Relaxed structures from a DFT study of H at the coincidence interface of Mo(110) with Ti(0001)

They can include metastable forms and reference structures, such as a clean host or a free molecule. Learned potentials proposed many of the starting structures, and made any amorphous part.

A slab (HMo90Ti56, net moment 14.4 μB), relaxed in r2SCAN with the first 29 atoms held:
147
Lattice="0 7.7175 0 -13.6428 0 0 0 0 33.23" pbc="T T F"
Ti -8.291 3.054 13.339
Ti -9.329 5.986 13.331
Ti -7.268 0.128 13.408
Ti -10.351 1.197 13.42
Ti -13.25 1.734 13.438
Ti -2.464 1.994 13.427
Ti -5.329 2.305 13.435
Ti -11.328 4.028 13.448
Ti -0.557 4.403 13.429
Ti -3.414 4.654 13.423
Ti -6.286 5.035 13.434
Ti -1.513 7.059 13.43
Ti -4.371 7.33 13.424
Ti -12.299 6.763 13.455
Mo -11.559 0.61 15.735
Mo -0.627 0.633 15.671
Mo -8.83 0.688 15.682
Mo -3.367 0.73 15.662
Mo -6.092 0.772 15.713
Mo -12.452 3.169 15.702
Mo -9.736 3.237 15.693
Mo -1.538 3.235 15.662
Mo -7.003 3.317 15.715
Mo -4.283 3.332 15.669
Mo -13.357 5.752 15.683
Mo -10.648 5.784 15.722
Mo -2.453 5.841 15.659
Mo -7.922 5.859 15.689
Mo -5.194 5.923 15.683
H -6.111 6.929 5.409
Ti -2.84 0.356 6.516
Ti -5.775 0.839 6.473
Ti -0.887 2.576 6.515
Ti -3.824 3.097 6.511
Ti -6.743 3.608 6.544
Ti -12.582 4.787 6.541
Ti -1.878 5.325 6.523
Ti -4.822 5.857 6.46
Ti -7.679 6.393 6.496
Ti -13.554 7.543 6.537
Ti -8.695 1.435 6.562
Ti -11.602 2.022 6.563
Ti -9.646 4.209 6.574
Ti -10.613 6.97 6.579
Ti -7.354 0.354 8.71
Ti -13.223 1.529 8.726
Ti -2.481 2.047 8.698
Ti -5.395 2.53 8.696
Ti -11.277 3.743 8.741
Ti -0.55 4.27 8.712
Ti -3.481 4.785 8.691
Ti -6.373 5.312 8.695
Ti -9.286 5.913 8.749
Ti -12.249 6.49 8.733
Ti -1.515 7.017 8.71
Ti -4.432 7.515 8.686
Ti -10.301 0.975 8.765
Ti -8.335 3.117 8.75
Ti -2.872 0.363 11.104
Ti -5.747 0.799 11.098
Ti -0.939 2.638 11.118
Ti -3.835 3.07 11.107
Ti -6.677 3.529 11.104
Ti -9.682 4.142 11.145
Ti -12.629 4.868 11.149
Ti -1.908 5.364 11.107
Ti -4.792 5.794 11.1
Ti -7.64 6.264 11.122
Ti -13.606 7.618 11.134
Ti -8.654 1.305 11.155
Ti -11.66 2.092 11.157
Ti -10.696 6.993 11.151
Mo -10.629 1.95 17.925
Mo -13.37 1.958 17.889
Mo -7.923 1.991 17.935
Mo -5.19 1.994 17.886
Mo -2.457 1.977 17.867
Mo -11.542 4.519 17.91
Mo -8.825 4.549 17.943
Mo -0.636 4.533 17.875
Mo -6.104 4.573 17.895
Mo -3.368 4.558 17.867
Mo -12.459 7.097 17.902
Mo -9.724 7.104 17.941
Mo -7.016 7.144 17.914
Mo -4.278 7.135 17.875
Mo -1.547 7.113 17.869
Mo -11.558 0.685 20.131
Mo -8.821 0.689 20.138
Mo -6.088 0.692 20.123
Mo -3.365 0.694 20.108
Mo -0.642 0.683 20.112
Mo -12.466 3.253 20.123
Mo -9.736 3.263 20.139
Mo -6.995 3.261 20.131
Mo -4.273 3.27 20.111
Mo -1.551 3.259 20.108
Mo -13.375 5.824 20.117
Mo -10.648 5.834 20.137
Mo -7.906 5.832 20.136
Mo -5.181 5.841 20.115
Mo -2.457 5.835 20.106
Mo -2.457 1.976 22.346
Mo -3.364 4.548 22.345
Mo -0.641 4.548 22.347
Mo -4.272 7.12 22.347
Mo -1.55 7.12 22.346
Mo -13.375 1.976 22.35
Mo -10.644 1.974 22.362
Mo -7.912 1.975 22.36
Mo -5.181 1.976 22.352
Mo -11.555 4.547 22.36
Mo -8.822 4.547 22.36
Mo -6.091 4.548 22.356
Mo -12.466 7.12 22.355
Mo -9.733 7.119 22.361
Mo -7.001 7.121 22.36
Mo -11.556 0.69 24.596
Mo -8.823 0.689 24.599
Mo -6.09 0.688 24.594
Mo -3.365 0.689 24.588
Mo -0.64 0.689 24.589
Mo -12.466 3.262 24.594
Mo -9.734 3.261 24.599
Mo -7 3.261 24.596
Mo -4.273 3.261 24.59
Mo -1.549 3.261 24.588
Mo -13.374 5.834 24.592
Mo -10.645 5.834 24.597
Mo -7.911 5.834 24.598
Mo -5.181 5.833 24.592
Mo -2.457 5.834 24.587
Mo -13.375 1.978 26.719
Mo -10.645 1.978 26.72
Mo -7.912 1.973 26.72
Mo -5.181 1.972 26.719
Mo -2.456 1.975 26.718
Mo -8.823 4.547 26.719
Mo -6.091 4.544 26.719
Mo -3.364 4.546 26.718
Mo -11.556 4.551 26.72
Mo -0.641 4.551 26.719
Mo -12.465 7.124 26.719
Mo -9.734 7.122 26.72
Mo -7.001 7.117 26.72
Mo -4.272 7.118 26.718
Mo -1.549 7.122 26.718

A slab (HMo90Ti56, net moment 14.4 μB), relaxed in r2SCAN with the first 29 atoms held:
147
Lattice="0 7.7175 0 -13.6428 0 0 0 0 33.23" pbc="T T F"
Ti -8.291 3.054 13.339
Ti -9.329 5.986 13.331
Ti -7.268 0.128 13.408
Ti -10.351 1.197 13.42
Ti -13.25 1.734 13.438
Ti -2.464 1.994 13.427
Ti -5.329 2.305 13.435
Ti -11.328 4.028 13.448
Ti -0.557 4.403 13.429
Ti -3.414 4.654 13.423
Ti -6.286 5.035 13.434
Ti -1.513 7.059 13.43
Ti -4.371 7.33 13.424
Ti -12.299 6.763 13.455
Mo -11.559 0.61 15.735
Mo -0.627 0.633 15.671
Mo -8.83 0.688 15.682
Mo -3.367 0.73 15.662
Mo -6.092 0.772 15.713
Mo -12.452 3.169 15.702
Mo -9.736 3.237 15.693
Mo -1.538 3.235 15.662
Mo -7.003 3.317 15.715
Mo -4.283 3.332 15.669
Mo -13.357 5.752 15.683
Mo -10.648 5.784 15.722
Mo -2.453 5.841 15.659
Mo -7.922 5.859 15.689
Mo -5.194 5.923 15.683
H -9.351 5.86 5.472
Ti -2.854 0.345 6.507
Ti -5.776 0.847 6.507
Ti -11.598 2.003 6.549
Ti -0.885 2.565 6.521
Ti -3.819 3.093 6.501
Ti -6.738 3.606 6.53
Ti -1.872 5.312 6.512
Ti -4.804 5.844 6.496
Ti -7.78 6.366 6.533
Ti -13.543 7.547 6.53
Ti -8.705 1.463 6.558
Ti -9.647 4.259 6.559
Ti -12.603 4.775 6.553
Ti -10.58 6.934 6.563
Ti -7.362 0.358 8.711
Ti -13.216 1.526 8.724
Ti -2.489 2.034 8.694
Ti -5.397 2.54 8.692
Ti -8.336 3.13 8.745
Ti -11.271 3.723 8.731
Ti -0.562 4.264 8.722
Ti -3.474 4.778 8.692
Ti -6.377 5.314 8.694
Ti -12.248 6.489 8.728
Ti -1.515 7.01 8.692
Ti -4.437 7.513 8.698
Ti -10.303 0.967 8.757
Ti -9.314 5.91 8.83
Ti -2.87 0.361 11.103
Ti -5.751 0.802 11.101
Ti -0.945 2.634 11.118
Ti -3.832 3.067 11.104
Ti -6.683 3.534 11.1
Ti -9.691 4.124 11.146
Ti -12.617 4.866 11.146
Ti -1.911 5.367 11.107
Ti -4.793 5.784 11.106
Ti -7.622 6.265 11.127
Ti -13.614 7.61 11.129
Ti -8.656 1.295 11.152
Ti -11.667 2.093 11.156
Ti -10.718 7.007 11.154
Mo -10.629 1.949 17.925
Mo -13.37 1.958 17.889
Mo -7.923 1.991 17.935
Mo -5.19 1.994 17.886
Mo -2.457 1.977 17.867
Mo -11.542 4.519 17.91
Mo -8.825 4.549 17.943
Mo -0.636 4.533 17.875
Mo -6.104 4.573 17.895
Mo -3.368 4.558 17.867
Mo -12.459 7.098 17.902
Mo -9.724 7.104 17.941
Mo -7.016 7.144 17.914
Mo -4.278 7.135 17.875
Mo -1.547 7.113 17.87
Mo -11.558 0.685 20.131
Mo -8.821 0.688 20.138
Mo -6.088 0.692 20.124
Mo -3.365 0.694 20.108
Mo -0.642 0.683 20.113
Mo -12.466 3.253 20.123
Mo -9.735 3.263 20.139
Mo -6.995 3.261 20.131
Mo -4.273 3.27 20.111
Mo -1.551 3.259 20.108
Mo -13.375 5.824 20.117
Mo -10.648 5.834 20.137
Mo -7.906 5.832 20.136
Mo -5.181 5.841 20.115
Mo -2.457 5.835 20.106
Mo -2.457 1.975 22.346
Mo -3.364 4.548 22.345
Mo -0.641 4.548 22.347
Mo -4.272 7.12 22.347
Mo -1.55 7.12 22.346
Mo -13.375 1.976 22.351
Mo -10.644 1.974 22.362
Mo -7.912 1.975 22.36
Mo -5.181 1.976 22.352
Mo -11.555 4.547 22.36
Mo -8.822 4.547 22.361
Mo -6.091 4.548 22.357
Mo -12.466 7.12 22.355
Mo -9.733 7.119 22.361
Mo -7.001 7.121 22.36
Mo -11.556 0.69 24.596
Mo -8.823 0.689 24.599
Mo -6.09 0.688 24.594
Mo -3.365 0.689 24.588
Mo -0.64 0.689 24.589
Mo -12.466 3.262 24.594
Mo -9.734 3.261 24.599
Mo -7 3.261 24.596
Mo -4.273 3.261 24.59
Mo -1.549 3.261 24.588
Mo -13.374 5.834 24.592
Mo -10.645 5.834 24.597
Mo -7.911 5.834 24.598
Mo -5.181 5.833 24.592
Mo -2.457 5.834 24.587
Mo -13.375 1.978 26.719
Mo -10.645 1.978 26.72
Mo -7.912 1.973 26.72
Mo -5.181 1.972 26.719
Mo -2.456 1.975 26.718
Mo -8.823 4.547 26.72
Mo -6.091 4.544 26.719
Mo -3.364 4.546 26.718
Mo -11.556 4.551 26.72
Mo -0.641 4.551 26.719
Mo -12.465 7.123 26.719
Mo -9.734 7.122 26.72
Mo -7.001 7.117 26.72
Mo -4.272 7.118 26.719
Mo -1.549 7.122 26.718

A slab (HMo90Ti56, net moment 15.3 μB), relaxed in r2SCAN with the first 29 atoms held:
147
Lattice="0 7.7175 0 -13.6428 0 0 0 0 33.23" pbc="T T F"
Ti -8.291 3.054 13.339
Ti -9.329 5.986 13.331
Ti -7.268 0.128 13.408
Ti -10.351 1.197 13.42
Ti -13.25 1.734 13.438
Ti -2.464 1.994 13.427
Ti -5.329 2.305 13.435
Ti -11.328 4.028 13.448
Ti -0.557 4.403 13.429
Ti -3.414 4.654 13.423
Ti -6.286 5.035 13.434
Ti -1.513 7.059 13.43
Ti -4.371 7.33 13.424
Ti -12.299 6.763 13.455
Mo -11.559 0.61 15.735
Mo -0.627 0.633 15.671
Mo -8.83 0.688 15.682
Mo -3.367 0.73 15.662
Mo -6.092 0.772 15.713
Mo -12.452 3.169 15.702
Mo -9.736 3.237 15.693
Mo -1.538 3.235 15.662
Mo -7.003 3.317 15.715
Mo -4.283 3.332 15.669
Mo -13.357 5.752 15.683
Mo -10.648 5.784 15.722
Mo -2.453 5.841 15.659
Mo -7.922 5.859 15.689
Mo -5.194 5.923 15.683
Ti -2.846 0.352 6.501
Ti -5.77 0.867 6.51
Ti -8.691 1.433 6.546
Ti -0.886 2.573 6.52
Ti -3.815 3.097 6.497
Ti -6.744 3.621 6.517
Ti -12.583 4.784 6.542
Ti -1.867 5.321 6.51
Ti -4.791 5.838 6.503
Ti -7.72 6.384 6.529
Ti -13.557 7.541 6.531
Ti -11.606 2.018 6.556
Ti -9.655 4.202 6.567
Ti -10.627 6.97 6.569
Ti -7.358 0.355 8.716
Ti -13.22 1.524 8.726
Ti -2.488 2.038 8.694
Ti -5.395 2.555 8.689
Ti -8.324 3.119 8.735
Ti -11.279 3.735 8.741
Ti -0.549 4.273 8.713
Ti -3.46 4.776 8.696
Ti -6.379 5.312 8.696
Ti -12.251 6.491 8.733
Ti -1.522 7.015 8.7
Ti -4.43 7.522 8.694
Ti -10.292 0.973 8.753
Ti -9.305 5.909 8.753
Ti -2.871 0.362 11.103
Ti -5.747 0.803 11.101
Ti -0.94 2.639 11.116
Ti -3.834 3.07 11.105
Ti -6.678 3.532 11.101
Ti -9.682 4.139 11.143
Ti -12.624 4.867 11.149
Ti -1.905 5.366 11.107
Ti -4.792 5.791 11.104
Ti -7.64 6.265 11.124
Ti -10.696 6.996 11.15
Ti -13.609 7.616 11.133
Ti -8.655 1.308 11.152
Ti -11.661 2.09 11.156
Mo -10.628 1.95 17.925
Mo -13.37 1.958 17.889
Mo -7.922 1.991 17.934
Mo -5.189 1.994 17.886
Mo -2.457 1.977 17.867
Mo -11.542 4.519 17.91
Mo -8.824 4.549 17.943
Mo -0.636 4.533 17.875
Mo -6.104 4.573 17.895
Mo -3.369 4.558 17.867
Mo -12.458 7.097 17.902
Mo -9.724 7.103 17.941
Mo -7.015 7.144 17.914
Mo -4.278 7.135 17.875
Mo -1.548 7.113 17.87
Mo -11.558 0.685 20.13
Mo -8.82 0.688 20.136
Mo -6.087 0.692 20.124
Mo -3.365 0.695 20.109
Mo -0.642 0.683 20.112
Mo -12.466 3.253 20.122
Mo -9.735 3.262 20.138
Mo -6.995 3.261 20.132
Mo -4.274 3.27 20.112
Mo -1.552 3.259 20.109
Mo -13.375 5.824 20.117
Mo -10.649 5.834 20.136
Mo -7.905 5.831 20.136
Mo -5.18 5.84 20.116
Mo -2.458 5.835 20.106
Mo -13.376 1.975 22.35
Mo -2.457 1.975 22.346
Mo -3.364 4.548 22.348
Mo -0.642 4.547 22.346
Mo -4.273 7.12 22.349
Mo -1.551 7.12 22.345
Mo -10.643 1.974 22.36
Mo -7.911 1.977 22.359
Mo -5.182 1.975 22.355
Mo -11.555 4.547 22.358
Mo -8.821 4.547 22.36
Mo -6.089 4.547 22.36
Mo -12.465 7.119 22.353
Mo -9.733 7.12 22.358
Mo -7.001 7.121 22.359
Mo -11.557 0.688 24.592
Mo -8.821 0.691 24.596
Mo -6.091 0.684 24.588
Mo -3.365 0.684 24.59
Mo -0.642 0.687 24.587
Mo -12.464 3.261 24.592
Mo -9.734 3.263 24.594
Mo -7 3.266 24.603
Mo -4.272 3.259 24.599
Mo -1.547 3.258 24.589
Mo -13.374 5.833 24.587
Mo -10.644 5.835 24.595
Mo -7.914 5.838 24.593
Mo -5.183 5.834 24.598
Mo -2.45 5.832 24.584
Mo -13.367 1.972 26.722
Mo -10.647 1.979 26.718
Mo -7.921 1.983 26.717
Mo -5.174 1.967 26.746
Mo -2.421 1.953 26.715
Mo -11.555 4.546 26.717
Mo -8.825 4.548 26.721
Mo -3.349 4.535 26.745
Mo -0.642 4.545 26.721
Mo -6.111 4.562 26.735
Mo -12.466 7.119 26.717
Mo -9.731 7.124 26.717
Mo -6.995 7.125 26.717
Mo -4.276 7.129 26.717
Mo -1.546 7.101 26.718
H -4.799 3.63 27.821

A slab (HMo90Ti56, net moment 15.3 μB), relaxed in r2SCAN with the first 29 atoms held:
147
Lattice="0 7.7175 0 -13.6428 0 0 0 0 33.23" pbc="T T F"
Ti -8.291 3.054 13.339
Ti -9.329 5.986 13.331
Ti -7.268 0.128 13.408
Ti -10.351 1.197 13.42
Ti -13.25 1.734 13.438
Ti -2.464 1.994 13.427
Ti -5.329 2.305 13.435
Ti -11.328 4.028 13.448
Ti -0.557 4.403 13.429
Ti -3.414 4.654 13.423
Ti -6.286 5.035 13.434
Ti -1.513 7.059 13.43
Ti -4.371 7.33 13.424
Ti -12.299 6.763 13.455
Mo -11.559 0.61 15.735
Mo -0.627 0.633 15.671
Mo -8.83 0.688 15.682
Mo -3.367 0.73 15.662
Mo -6.092 0.772 15.713
Mo -12.452 3.169 15.702
Mo -9.736 3.237 15.693
Mo -1.538 3.235 15.662
Mo -7.003 3.317 15.715
Mo -4.283 3.332 15.669
Mo -13.357 5.752 15.683
Mo -10.648 5.784 15.722
Mo -2.453 5.841 15.659
Mo -7.922 5.859 15.689
Mo -5.194 5.923 15.683
Ti -2.853 0.362 6.504
Ti -5.777 0.876 6.512
Ti -8.698 1.443 6.549
Ti -0.894 2.583 6.522
Ti -3.822 3.106 6.499
Ti -6.751 3.63 6.519
Ti -12.591 4.794 6.545
Ti -1.875 5.33 6.512
Ti -4.798 5.848 6.506
Ti -7.727 6.394 6.532
Ti -13.565 7.55 6.534
Ti -11.613 2.028 6.559
Ti -9.662 4.213 6.571
Ti -10.634 6.98 6.573
Ti -7.365 0.362 8.717
Ti -13.227 1.531 8.728
Ti -2.495 2.044 8.696
Ti -5.402 2.563 8.691
Ti -8.331 3.127 8.738
Ti -11.287 3.743 8.743
Ti -0.556 4.279 8.716
Ti -3.467 4.783 8.698
Ti -6.387 5.319 8.699
Ti -12.258 6.498 8.735
Ti -1.53 7.022 8.702
Ti -4.437 7.528 8.697
Ti -10.3 0.982 8.757
Ti -9.312 5.918 8.756
Ti -2.874 0.364 11.104
Ti -5.751 0.805 11.102
Ti -0.943 2.642 11.117
Ti -3.838 3.072 11.106
Ti -6.682 3.534 11.102
Ti -9.685 4.143 11.144
Ti -1.909 5.369 11.108
Ti -4.796 5.792 11.105
Ti -7.642 6.267 11.125
Ti -13.612 7.62 11.134
Ti -8.658 1.31 11.153
Ti -11.664 2.095 11.158
Ti -12.627 4.872 11.151
Ti -10.7 7 11.151
Mo -13.371 1.959 17.889
Mo -10.629 1.951 17.926
Mo -7.923 1.992 17.935
Mo -5.19 1.995 17.886
Mo -2.458 1.978 17.867
Mo -11.543 4.521 17.91
Mo -8.825 4.55 17.943
Mo -0.637 4.534 17.875
Mo -6.104 4.573 17.895
Mo -3.369 4.558 17.867
Mo -12.459 7.098 17.902
Mo -9.724 7.105 17.941
Mo -7.016 7.145 17.914
Mo -4.278 7.135 17.875
Mo -1.548 7.114 17.87
Mo -11.559 0.687 20.13
Mo -8.821 0.69 20.137
Mo -6.087 0.694 20.125
Mo -3.364 0.695 20.109
Mo -0.643 0.684 20.113
Mo -12.467 3.255 20.122
Mo -9.736 3.265 20.138
Mo -6.995 3.263 20.131
Mo -4.273 3.271 20.113
Mo -1.552 3.261 20.109
Mo -13.377 5.826 20.118
Mo -10.649 5.836 20.136
Mo -7.906 5.834 20.136
Mo -5.18 5.843 20.116
Mo -2.458 5.837 20.107
Mo -2.457 1.978 22.35
Mo -0.643 4.55 22.347
Mo -3.364 4.551 22.347
Mo -13.376 1.977 22.35
Mo -10.645 1.976 22.36
Mo -7.912 1.978 22.36
Mo -5.182 1.978 22.353
Mo -11.555 4.549 22.357
Mo -8.823 4.55 22.358
Mo -6.091 4.551 22.356
Mo -12.467 7.123 22.355
Mo -9.733 7.122 22.359
Mo -7.002 7.124 22.359
Mo -4.273 7.122 22.351
Mo -1.552 7.123 22.351
Mo -11.557 0.691 24.591
Mo -8.825 0.693 24.598
Mo -6.093 0.694 24.595
Mo -3.367 0.694 24.598
Mo -0.641 0.688 24.597
Mo -12.468 3.263 24.591
Mo -9.735 3.265 24.596
Mo -7 3.265 24.594
Mo -4.274 3.269 24.592
Mo -1.548 3.269 24.583
Mo -13.372 5.834 24.588
Mo -10.647 5.836 24.595
Mo -7.913 5.838 24.594
Mo -5.189 5.838 24.589
Mo -2.456 5.837 24.594
Mo -13.367 1.971 26.718
Mo -10.644 1.981 26.718
Mo -7.92 1.981 26.724
Mo -5.217 1.998 26.716
Mo -2.465 1.984 26.746
Mo -3.361 4.539 26.718
Mo -0.648 4.546 26.717
Mo -11.559 4.552 26.718
Mo -8.824 4.554 26.718
Mo -6.095 4.568 26.72
Mo -12.463 7.126 26.722
Mo -9.736 7.129 26.718
Mo -7.001 7.125 26.723
Mo -4.289 7.131 26.746
Mo -1.529 7.109 26.734
H -2.843 0.321 27.82
